Relaxed structures from a DFT study of the gas-phase addition MoO2I2 + H2O → MoO(OH)2I2

They can include metastable forms and fragments. Learned potentials proposed many of the starting structures.

A free molecule (2 H, 2 I, 1 Mo and 3 O atoms, singlet), relaxed in ωB97X-D3(BJ):
8
pbc="F F F"
Mo -0.422 -0.05 0.147
I 2.071 -1.07 0.444
I -1.429 1.876 -1.314
O 0.255 1.155 1.38
H 1.158 1.49 1.443
O -0.395 -1.214 -1.294
H 0.356 -1.436 -1.859
O -1.594 -0.752 1.053

The reactants' complex (2 H, 2 I, 1 Mo and 3 O atoms, singlet), relaxed in ωB97X-D3(BJ):
8
pbc="F F F"
Mo -0.709 -0.645 0.025
I -1.881 1.704 -0.241
I 1.098 -1.478 1.758
O -0.485 -1.357 -1.451
O -2.003 -1.441 0.691
O 1.146 0.794 -0.443
H 0.928 1.737 -0.489
H 1.904 0.687 0.15
